Relaxed structures: Pmmn Cu3Al(001) on Fm-3m YH2(111)

5 cells of Cu3Al(001) on 9 of YH2(111), with [2-10] along [2-31]; the film is strained by +1.0% and −2.2% in the plane and +0.5% along its normal. The learned potential PET-MAD placed the film on the substrate, for up to three pairs of terminations. DFT then relaxed up to 6 Å on each side of the interface, with the rest of the substrate held and the rest of the film rigid, and the same atoms of each slab alone.

The interface (30 Al, 90 Cu, 72 H and 36 Y atoms), relaxed in r2SCAN+rVV10:
228
Lattice="-1.8355 9.5376 0 -11.013 0 0 0 0 38.4" pbc="T T F"
H -11.02 2.123 7.208
H -7.349 2.123 7.208
H -3.678 2.123 7.208
H -9.185 5.302 7.208
H -5.514 5.302 7.208
H -1.843 5.302 7.208
H -11.02 8.481 7.208
H -7.349 8.481 7.208
H -3.678 8.481 7.208
Y -9.186 3.175 8.137
Y -5.515 3.175 8.137
Y -1.844 3.175 8.137
Y -11.022 6.354 8.137
Y -7.351 6.354 8.137
Y -3.68 6.354 8.137
Y -9.186 9.533 8.137
Y -5.515 9.533 8.137
Y -1.844 9.533 8.137
H -9.192 1.056 8.818
H -5.521 1.056 8.818
H -1.85 1.056 8.818
H -11.027 4.236 8.818
H -7.356 4.236 8.818
H -3.685 4.236 8.818
H -9.192 7.415 8.818
H -5.521 7.415 8.818
H -1.85 7.415 8.818
H -9.186 3.178 10.331
H -5.515 3.178 10.331
H -1.844 3.178 10.331
H -11.022 6.357 10.331
H -7.351 6.357 10.331
H -3.68 6.357 10.331
H -9.186 9.536 10.331
H -5.515 9.536 10.331
H -1.844 9.536 10.331
Y -9.186 1.057 11.104
Y -5.515 1.057 11.104
Y -1.844 1.057 11.104
Y -11.022 4.236 11.104
Y -7.351 4.236 11.104
Y -3.68 4.236 11.104
Y -9.186 7.415 11.104
Y -5.515 7.415 11.104
Y -1.844 7.415 11.104
H -11.021 2.118 11.848
H -7.35 2.118 11.848
H -3.679 2.118 11.848
H -9.185 5.298 11.848
H -5.514 5.298 11.848
H -1.843 5.298 11.848
H -11.021 8.477 11.848
H -7.35 8.477 11.848
H -3.679 8.477 11.848
H -5.514 7.414 13.349
H -5.508 1.047 13.375
H -9.199 1.062 13.368
H -1.839 1.063 13.357
H -11.014 4.235 13.357
H -7.362 4.229 13.368
H -3.676 4.235 13.368
H -9.178 7.412 13.376
H -1.849 7.423 13.364
Y -7.358 2.104 14.035
Y -5.531 5.308 14.035
Y -1.817 5.287 14.041
Y -11.023 8.477 14.032
Y -11.044 2.139 14.07
Y -3.654 2.1 14.068
Y -9.2 5.289 14.066
Y -7.32 8.457 14.08
Y -3.706 8.495 14.057
H -0.005 0.009 14.845
H -5.512 3.171 14.833
H -3.661 6.355 14.788
H -9.187 3.165 14.894
H -1.85 3.195 14.911
H -7.373 6.332 14.902
H -11.012 6.383 14.883
H -9.174 9.526 14.873
H -5.525 9.535 14.919
H -7.349 2.102 16.299
H -3.623 2.057 16.341
H -5.529 5.338 16.28
H -1.756 5.292 16.296
H -11.012 8.523 16.293
H -3.731 8.518 16.312
H -11.097 2.181 16.353
H -9.276 5.252 16.352
H -7.28 8.414 16.361
H -9.157 7.423 16.801
H -7.367 4.2 16.923
H -3.689 4.245 16.867
H -1.843 7.45 16.937
H -5.497 1.05 17.01
H -9.187 1.062 16.991
Y -3.637 6.348 16.99
Y -7.33 0.018 17.141
Y -0.004 0.002 17.078
Y -5.502 3.17 17.073
Y -9.198 3.156 17.174
Y -1.897 3.223 17.236
Y -7.364 6.299 17.197
Y -11.019 6.457 17.163
Y -5.543 9.496 17.258
H -1.823 1.058 17.655
H -11.062 4.33 17.69
H -5.445 7.297 17.659
Cu -1.719 1.077 19.377
Cu -11.236 4.788 19.417
Cu -5.104 6.897 19.357
Cu -4.085 2.083 19.502
Cu -2.565 5.804 19.516
Cu -6.539 3.016 19.598
Cu -7.454 7.881 19.561
Cu -9.84 8.665 19.63
Cu -10.289 0.114 19.671
Cu -8.821 4.012 19.707
Al -4.565 4.473 20.031
Al -6.018 0.657 20.121
Cu -8.4 1.569 20.111
Al -9.333 6.333 20.136
Cu -11.733 7.25 20.13
Al -3.124 8.236 20.073
Al -10.805 2.485 20.17
Cu -2.167 3.45 20.218
Cu -6.915 5.428 20.156
Cu -5.477 9.237 20.238
Cu -3.831 6.343 21.634
Cu -0.552 0.609 21.718
Al -2.89 1.565 21.706
Cu -5.275 2.538 21.719
Al -1.411 5.374 21.706
Al -6.199 7.295 21.688
Al -7.666 3.471 21.799
Cu -10.09 4.428 21.761
Cu -8.595 8.252 21.782
Al -10.971 9.201 21.802
Cu -4.836 0.144 22.444
Cu -7.203 1.106 22.441
Cu -9.618 2.033 22.436
Cu -3.373 3.972 22.41
Cu -5.734 4.915 22.428
Cu -8.142 5.85 22.431
Cu -10.518 6.827 22.44
Cu -1.916 7.764 22.403
Cu -0.979 2.996 22.47
Cu -4.278 8.71 22.452
Cu -10.361 0.136 23.935
Cu -1.714 1.087 23.924
Cu -4.099 2.057 23.915
Cu -6.466 3.006 23.936
Cu -8.886 3.953 23.943
Cu -11.261 4.919 23.928
Cu -2.644 5.869 23.899
Cu -5.005 6.809 23.9
Cu -7.396 7.762 23.924
Cu -9.776 8.728 23.948
Al -6.027 0.618 24.693
Cu -8.413 1.572 24.68
Al -10.8 2.525 24.693
Cu -2.173 3.479 24.68
Al -4.559 4.433 24.693
Cu -6.945 5.387 24.68
Al -9.331 6.34 24.693
Cu -11.717 7.294 24.68
Al -3.09 8.248 24.693
Cu -5.476 9.202 24.68
Cu -0.521 0.618 26.169
Al -2.907 1.571 26.157
Cu -5.293 2.525 26.169
Al -7.679 3.479 26.157
Cu -10.066 4.433 26.169
Al -1.438 5.386 26.157
Cu -3.825 6.34 26.169
Al -6.211 7.294 26.157
Cu -8.597 8.248 26.169
Al -10.983 9.201 26.157
Cu -4.83 0.14 26.896
Cu -7.222 1.094 26.896
Cu -9.603 2.047 26.896
Cu -0.982 3.002 26.896
Cu -3.362 3.955 26.896
Cu -5.754 4.909 26.896
Cu -8.134 5.862 26.896
Cu -10.526 6.817 26.896
Cu -1.894 7.77 26.896
Cu -4.285 8.724 26.896
Cu -10.332 0.137 28.381
Cu -1.719 1.097 28.379
Cu -4.091 2.045 28.381
Cu -6.492 3.004 28.379
Cu -8.864 3.952 28.381
Cu -11.264 4.912 28.379
Cu -2.623 5.86 28.381
Cu -5.023 6.819 28.379
Cu -7.395 7.767 28.381
Cu -9.796 8.726 28.379
Al -6.025 0.618 29.091
Cu -8.411 1.57 29.076
Al -10.798 2.525 29.091
Cu -2.171 3.478 29.076
Al -4.557 4.433 29.091
Cu -6.943 5.386 29.076
Al -9.329 6.34 29.091
Cu -11.715 7.293 29.076
Al -3.089 8.248 29.091
Cu -5.475 9.2 29.076
Cu -0.518 0.615 30.63
Cu -5.29 2.522 30.63
Cu -10.063 4.43 30.63
Cu -3.822 6.338 30.63
Cu -8.594 8.245 30.63
Al -2.902 1.569 30.703
Al -7.674 3.477 30.703
Al -1.433 5.384 30.703
Al -6.206 7.292 30.703
Al -10.978 9.199 30.703
Cu -4.84 0.14 31.247
Cu -7.206 1.089 31.25
Cu -9.613 2.048 31.247
Cu -0.965 2.996 31.25
Cu -3.372 3.955 31.247
Cu -5.737 4.904 31.25
Cu -8.144 5.863 31.247
Cu -10.509 6.811 31.25
Cu -1.904 7.77 31.247
Cu -4.269 8.719 31.25

The strained slab of Pmmn Cu3Al(001) alone (30 Al and 90 Cu atoms), relaxed in r2SCAN+rVV10:
120
Lattice="-1.8355 9.5376 0 -11.013 0 0 0 0 25.6" pbc="T T F"
Cu -10.337 0.144 6.902
Cu -1.737 1.107 6.902
Cu -4.097 2.052 6.902
Cu -6.509 3.014 6.902
Cu -8.869 3.959 6.902
Cu -11.282 4.921 6.902
Cu -2.628 5.867 6.902
Cu -5.041 6.829 6.902
Cu -7.401 7.774 6.902
Cu -9.813 8.736 6.902
Al -6.037 0.625 7.477
Cu -8.424 1.579 7.524
Al -10.81 2.533 7.477
Cu -2.183 3.487 7.524
Al -4.569 4.44 7.477
Cu -6.955 5.394 7.524
Al -9.341 6.348 7.477
Cu -11.727 7.302 7.524
Al -3.1 8.255 7.477
Cu -5.487 9.209 7.524
Cu -0.53 0.626 9.099
Al -2.916 1.579 9.068
Cu -5.303 2.533 9.099
Al -7.689 3.487 9.068
Cu -10.075 4.441 9.1
Al -1.448 5.394 9.068
Cu -3.834 6.348 9.099
Al -6.22 7.302 9.068
Cu -8.607 8.256 9.1
Al -10.993 9.209 9.068
Cu -4.846 0.15 9.819
Cu -7.228 1.101 9.819
Cu -9.618 2.058 9.819
Cu -0.987 3.009 9.819
Cu -3.377 3.965 9.819
Cu -5.76 4.916 9.819
Cu -8.149 5.873 9.819
Cu -10.532 6.824 9.819
Cu -1.909 7.78 9.819
Cu -4.291 8.731 9.819
Cu -10.352 0.151 11.295
Cu -1.72 1.101 11.294
Cu -4.112 2.058 11.295
Cu -6.492 3.008 11.294
Cu -8.884 3.966 11.295
Cu -11.265 4.916 11.294
Cu -2.643 5.874 11.295
Cu -5.024 6.823 11.294
Cu -7.416 7.781 11.295
Cu -9.796 8.731 11.294
Al -6.037 0.626 12.069
Cu -8.423 1.58 12.055
Al -10.809 2.533 12.069
Cu -2.182 3.488 12.055
Al -4.568 4.441 12.069
Cu -6.954 5.395 12.055
Al -9.341 6.348 12.069
Cu -11.726 7.303 12.055
Al -3.1 8.256 12.069
Cu -5.486 9.21 12.055
Cu -0.53 0.626 13.544
Al -2.916 1.579 13.532
Cu -5.303 2.534 13.544
Al -7.688 3.487 13.532
Cu -10.075 4.441 13.544
Al -1.448 5.394 13.532
Cu -3.834 6.348 13.544
Al -6.22 7.302 13.532
Cu -8.607 8.256 13.544
Al -10.992 9.209 13.532
Cu -4.84 0.148 14.272
Cu -7.231 1.102 14.271
Cu -9.612 2.055 14.272
Cu -0.991 3.01 14.271
Cu -3.371 3.963 14.272
Cu -5.763 4.917 14.271
Cu -8.144 5.87 14.272
Cu -10.535 6.825 14.271
Cu -1.903 7.778 14.272
Cu -4.295 8.732 14.271
Cu -10.341 0.145 15.756
Cu -1.729 1.105 15.754
Cu -4.101 2.053 15.756
Cu -6.501 3.012 15.754
Cu -8.873 3.96 15.756
Cu -11.273 4.92 15.754
Cu -2.632 5.868 15.756
Cu -5.033 6.827 15.754
Cu -7.404 7.775 15.756
Cu -9.805 8.735 15.754
Al -6.035 0.626 16.466
Cu -8.421 1.579 16.451
Al -10.807 2.533 16.466
Cu -2.18 3.486 16.451
Al -4.566 4.441 16.466
Cu -6.952 5.394 16.451
Al -9.339 6.348 16.466
Cu -11.725 7.301 16.451
Al -3.098 8.256 16.466
Cu -5.484 9.209 16.451
Cu -0.527 0.623 18.005
Cu -5.3 2.531 18.005
Cu -10.072 4.438 18.005
Cu -3.831 6.346 18.005
Cu -8.604 8.253 18.005
Al -2.911 1.577 18.078
Al -7.683 3.485 18.078
Al -1.443 5.392 18.078
Al -6.215 7.3 18.078
Al -10.987 9.207 18.078
Cu -4.85 0.148 18.622
Cu -7.215 1.097 18.625
Cu -9.622 2.056 18.622
Cu -0.974 3.004 18.625
Cu -3.381 3.963 18.622
Cu -5.747 4.912 18.625
Cu -8.154 5.871 18.622
Cu -10.519 6.819 18.625
Cu -1.913 7.778 18.622
Cu -4.278 8.727 18.625

The interface (30 Al, 90 Cu, 72 H and 36 Y atoms), relaxed in r2SCAN+rVV10:
228
Lattice="-1.8355 9.5376 0 -11.013 0 0 0 0 38.4" pbc="T T F"
H -11.02 2.123 7.174
H -7.349 2.123 7.174
H -3.678 2.123 7.174
H -9.185 5.302 7.174
H -5.514 5.302 7.174
H -1.843 5.302 7.174
H -11.02 8.481 7.174
H -7.349 8.481 7.174
H -3.678 8.481 7.174
Y -9.186 3.175 8.103
Y -5.515 3.175 8.103
Y -1.844 3.175 8.103
Y -11.022 6.354 8.103
Y -7.351 6.354 8.103
Y -3.68 6.354 8.103
Y -9.186 9.533 8.103
Y -5.515 9.533 8.103
Y -1.844 9.533 8.103
H -9.192 1.056 8.784
H -5.521 1.056 8.784
H -1.85 1.056 8.784
H -11.027 4.236 8.784
H -7.356 4.236 8.784
H -3.685 4.236 8.784
H -9.192 7.415 8.784
H -5.521 7.415 8.784
H -1.85 7.415 8.784
H -9.186 3.178 10.298
H -5.515 3.178 10.298
H -1.844 3.178 10.298
H -11.022 6.357 10.298
H -7.351 6.357 10.298
H -3.68 6.357 10.298
H -9.186 9.536 10.298
H -5.515 9.536 10.298
H -1.844 9.536 10.298
Y -9.186 1.057 11.07
Y -5.515 1.057 11.07
Y -1.844 1.057 11.07
Y -11.022 4.236 11.07
Y -7.351 4.236 11.07
Y -3.68 4.236 11.07
Y -9.186 7.415 11.07
Y -5.515 7.415 11.07
Y -1.844 7.415 11.07
H -11.021 2.118 11.814
H -7.35 2.118 11.814
H -3.679 2.118 11.814
H -9.185 5.298 11.814
H -5.514 5.298 11.814
H -1.843 5.298 11.814
H -11.021 8.477 11.814
H -7.35 8.477 11.814
H -3.679 8.477 11.814
H -1.841 1.05 13.336
H -9.185 1.06 13.313
H -5.519 1.06 13.331
H -11.018 4.231 13.331
H -7.346 4.237 13.328
H -3.689 4.239 13.338
H -9.182 7.415 13.331
H -5.513 7.404 13.326
H -1.854 7.412 13.333
Y -10.999 2.106 14.027
Y -7.369 2.129 14.026
Y -3.683 2.118 14.004
Y -9.165 5.28 14.023
Y -5.536 5.304 14.041
Y -1.848 5.29 14.007
Y -11.034 8.49 14.001
Y -7.322 8.466 14.011
Y -3.7 8.455 14.025
H -5.509 3.183 14.847
H -1.833 3.176 14.836
H -11.012 6.359 14.785
H -9.162 9.533 14.769
H -1.877 9.514 14.84
H -3.667 0.017 14.853
H -9.195 3.17 14.862
H -3.689 6.342 14.878
H -7.354 6.361 14.868
H -11.034 8.521 16.238
H -10.978 2.061 16.295
H -7.385 2.155 16.29
H -3.673 2.174 16.273
H -9.133 5.215 16.284
H -5.593 5.333 16.343
H -1.84 5.312 16.273
H -3.773 8.419 16.329
H -7.268 8.47 16.266
H -1.831 1.094 16.805
H -9.166 7.445 16.907
Y -7.288 0.004 16.98
H -5.5 1.099 17.029
Y -10.969 6.385 17.015
H -1.854 7.363 17.026
Y -5.484 3.181 17.108
Y -1.784 3.237 17.1
H -10.969 4.265 17.089
H -3.667 4.25 17.055
Y -1.898 9.467 17.103
Y -3.669 0.101 17.153
Y -9.243 3.079 17.168
Y -3.695 6.34 17.177
Y -7.424 6.351 17.182
H -9.161 0.871 17.583
H -7.392 4.176 17.623
H -5.632 7.509 17.64
Al -9.041 0.356 19.462
Cu -0.391 1.343 19.536
Al -7.505 4.09 19.504
Cu -9.897 5.05 19.466
Al -6.012 7.824 19.542
Cu -8.384 8.753 19.529
Al -1.345 5.977 19.613
Al -2.807 2.119 19.652
Cu -5.116 3.074 19.763
Cu -3.632 6.99 19.794
Cu -7.08 1.677 20.005
Cu -10.389 7.445 20.018
Cu -4.701 0.674 20.144
Cu -3.223 4.546 20.127
Cu -5.584 5.479 20.084
Cu -1.714 8.431 20.126
Cu -4.108 9.316 20.094
Cu -9.445 2.701 20.205
Cu -0.827 3.623 20.175
Cu -7.972 6.433 20.188
Cu -9.633 9.331 21.624
Cu -10.194 0.755 21.696
Cu -6.368 3.605 21.741
Cu -8.728 4.561 21.728
Cu -11.074 5.517 21.693
Cu -1.55 1.675 21.755
Cu -3.935 2.638 21.823
Cu -2.454 6.454 21.808
Cu -4.899 7.408 21.789
Cu -7.259 8.361 21.751
Cu -3.487 0.259 22.403
Al -5.898 1.221 22.395
Cu -8.258 2.156 22.415
Al -10.644 3.128 22.441
Cu -2.007 4.084 22.415
Al -4.423 5.027 22.409
Cu -6.805 5.975 22.432
Al -9.191 6.96 22.408
Cu -11.544 7.906 22.39
Al -2.937 8.833 22.408
Al -8.986 0.257 23.903
Cu -0.359 1.201 23.943
Cu -5.149 3.125 23.948
Al -7.533 4.07 23.938
Cu -9.912 5.04 23.939
Al -1.263 5.988 23.941
Cu -8.456 8.858 23.932
Al -2.739 2.166 23.957
Cu -3.672 6.931 23.951
Al -6.065 7.897 23.951
Cu -4.678 0.737 24.689
Cu -7.071 1.695 24.689
Cu -9.45 2.645 24.689
Cu -0.83 3.602 24.689
Cu -3.209 4.552 24.689
Cu -5.602 5.51 24.689
Cu -7.981 6.46 24.689
Cu -10.374 7.418 24.689
Cu -1.741 8.367 24.689
Cu -4.134 9.325 24.689
Cu -10.191 0.742 26.149
Cu -1.557 1.692 26.148
Cu -3.95 2.649 26.149
Cu -6.33 3.599 26.148
Cu -8.723 4.556 26.149
Cu -11.102 5.506 26.148
Cu -2.482 6.464 26.149
Cu -4.861 7.414 26.148
Cu -7.254 8.372 26.149
Cu -9.633 9.322 26.148
Cu -3.488 0.262 26.881
Al -5.875 1.217 26.876
Cu -8.26 2.17 26.881
Al -10.648 3.125 26.876
Cu -2.019 4.077 26.881
Al -4.407 5.032 26.876
Cu -6.792 5.985 26.881
Al -9.179 6.94 26.876
Cu -11.564 7.892 26.881
Al -2.939 8.847 26.876
Al -8.995 0.262 28.36
Cu -0.367 1.215 28.383
Al -2.754 2.169 28.36
Cu -5.139 3.123 28.383
Al -7.527 4.077 28.36
Cu -9.912 5.03 28.383
Al -1.286 5.984 28.36
Cu -3.671 6.938 28.383
Al -6.058 7.892 28.36
Cu -8.443 8.845 28.383
Cu -4.678 0.738 29.081
Cu -7.066 1.692 29.082
Cu -9.45 2.645 29.081
Cu -0.825 3.6 29.082
Cu -3.209 4.553 29.081
Cu -5.597 5.507 29.082
Cu -7.982 6.46 29.081
Cu -10.37 7.415 29.082
Cu -1.741 8.368 29.081
Cu -4.129 9.322 29.082
Cu -10.179 0.738 30.614
Cu -1.562 1.694 30.612
Cu -3.938 2.646 30.614
Cu -6.334 3.602 30.612
Cu -8.71 4.553 30.614
Cu -11.106 5.509 30.612
Cu -2.47 6.461 30.614
Cu -4.866 7.417 30.612
Cu -7.242 8.368 30.614
Cu -9.638 9.324 30.612
Cu -3.485 0.264 31.238
Cu -8.258 2.171 31.238
Cu -2.017 4.079 31.238
Cu -6.789 5.986 31.238
Cu -11.562 7.894 31.238
Al -5.872 1.217 31.277
Al -10.644 3.125 31.277
Al -4.403 5.032 31.277
Al -9.176 6.94 31.277
Al -2.935 8.847 31.277

The strained slab of Pmmn Cu3Al(001) alone (30 Al and 90 Cu atoms), relaxed in r2SCAN+rVV10:
120
Lattice="-1.8355 9.5376 0 -11.013 0 0 0 0 25.6" pbc="T T F"
Al -8.999 0.264 6.871
Cu -0.372 1.218 6.935
Al -2.758 2.172 6.871
Cu -5.144 3.126 6.936
Al -7.53 4.08 6.871
Cu -9.916 5.033 6.935
Al -1.29 5.987 6.87
Cu -3.676 6.94 6.935
Al -6.062 7.895 6.871
Cu -8.448 8.849 6.935
Cu -7.076 1.698 7.55
Cu -9.454 2.646 7.55
Cu -0.835 3.605 7.55
Cu -5.608 5.513 7.55
Cu -7.985 6.462 7.55
Cu -10.379 7.42 7.55
Cu -4.139 9.327 7.55
Cu -4.681 0.739 7.55
Cu -3.212 4.554 7.55
Cu -1.744 8.369 7.55
Cu -10.193 0.74 9.084
Cu -1.565 1.696 9.084
Cu -3.952 2.648 9.084
Cu -6.337 3.603 9.085
Cu -8.725 4.556 9.084
Cu -11.109 5.511 9.085
Cu -2.484 6.463 9.084
Cu -4.869 7.418 9.085
Cu -7.256 8.37 9.084
Cu -9.641 9.326 9.085
Cu -3.493 0.264 9.801
Al -5.879 1.218 9.829
Cu -8.265 2.172 9.801
Al -10.651 3.126 9.829
Cu -2.024 4.079 9.801
Al -4.41 5.033 9.828
Cu -6.796 5.987 9.801
Al -9.183 6.941 9.829
Cu -11.569 7.894 9.801
Al -2.942 8.848 9.829
Al -8.999 0.265 11.307
Cu -0.372 1.218 11.313
Al -2.759 2.172 11.307
Cu -5.145 3.126 11.313
Al -7.531 4.08 11.307
Cu -9.917 5.033 11.313
Al -1.29 5.987 11.307
Cu -3.676 6.941 11.313
Al -6.062 7.895 11.307
Cu -8.448 8.848 11.313
Cu -4.682 0.739 12.071
Cu -7.075 1.697 12.071
Cu -9.455 2.647 12.071
Cu -0.835 3.605 12.071
Cu -3.214 4.554 12.071
Cu -5.607 5.512 12.071
Cu -7.986 6.462 12.071
Cu -10.379 7.42 12.071
Cu -1.746 8.37 12.071
Cu -4.138 9.327 12.071
Cu -10.196 0.744 13.531
Cu -1.562 1.694 13.531
Cu -3.955 2.651 13.531
Cu -6.334 3.601 13.531
Cu -8.727 4.559 13.531
Cu -11.107 5.509 13.531
Cu -2.487 6.466 13.531
Cu -4.866 7.416 13.531
Cu -7.259 8.374 13.531
Cu -9.638 9.324 13.531
Cu -3.492 0.264 14.263
Al -5.88 1.219 14.259
Cu -8.265 2.172 14.263
Al -10.652 3.127 14.259
Cu -2.024 4.079 14.263
Al -4.412 5.034 14.259
Cu -6.796 5.987 14.263
Al -9.184 6.942 14.259
Cu -11.569 7.894 14.263
Al -2.943 8.849 14.259
Al -9 0.264 15.743
Al -2.759 2.171 15.743
Al -7.531 4.079 15.743
Al -1.29 5.986 15.743
Al -6.063 7.894 15.743
Cu -0.372 1.218 15.765
Cu -5.144 3.125 15.765
Cu -9.916 5.033 15.765
Cu -3.676 6.94 15.765
Cu -8.448 8.848 15.765
Cu -4.683 0.74 16.463
Cu -7.07 1.694 16.464
Cu -9.455 2.647 16.463
Cu -0.83 3.602 16.464
Cu -3.214 4.555 16.463
Cu -5.602 5.509 16.464
Cu -7.986 6.462 16.463
Cu -10.374 7.417 16.464
Cu -1.746 8.37 16.463
Cu -4.134 9.324 16.464
Cu -10.184 0.74 17.997
Cu -1.566 1.696 17.994
Cu -3.943 2.648 17.997
Cu -6.339 3.604 17.994
Cu -8.715 4.555 17.997
Cu -11.111 5.511 17.994
Cu -2.474 6.463 17.997
Cu -4.87 7.419 17.994
Cu -7.247 8.37 17.997
Cu -9.643 9.326 17.994
Cu -3.49 0.266 18.62
Cu -8.262 2.173 18.62
Cu -2.022 4.081 18.62
Cu -6.794 5.988 18.62
Cu -11.566 7.896 18.62
Al -5.876 1.219 18.659
Al -10.649 3.127 18.659
Al -4.408 5.034 18.659
Al -9.18 6.942 18.659
Al -2.94 8.849 18.659
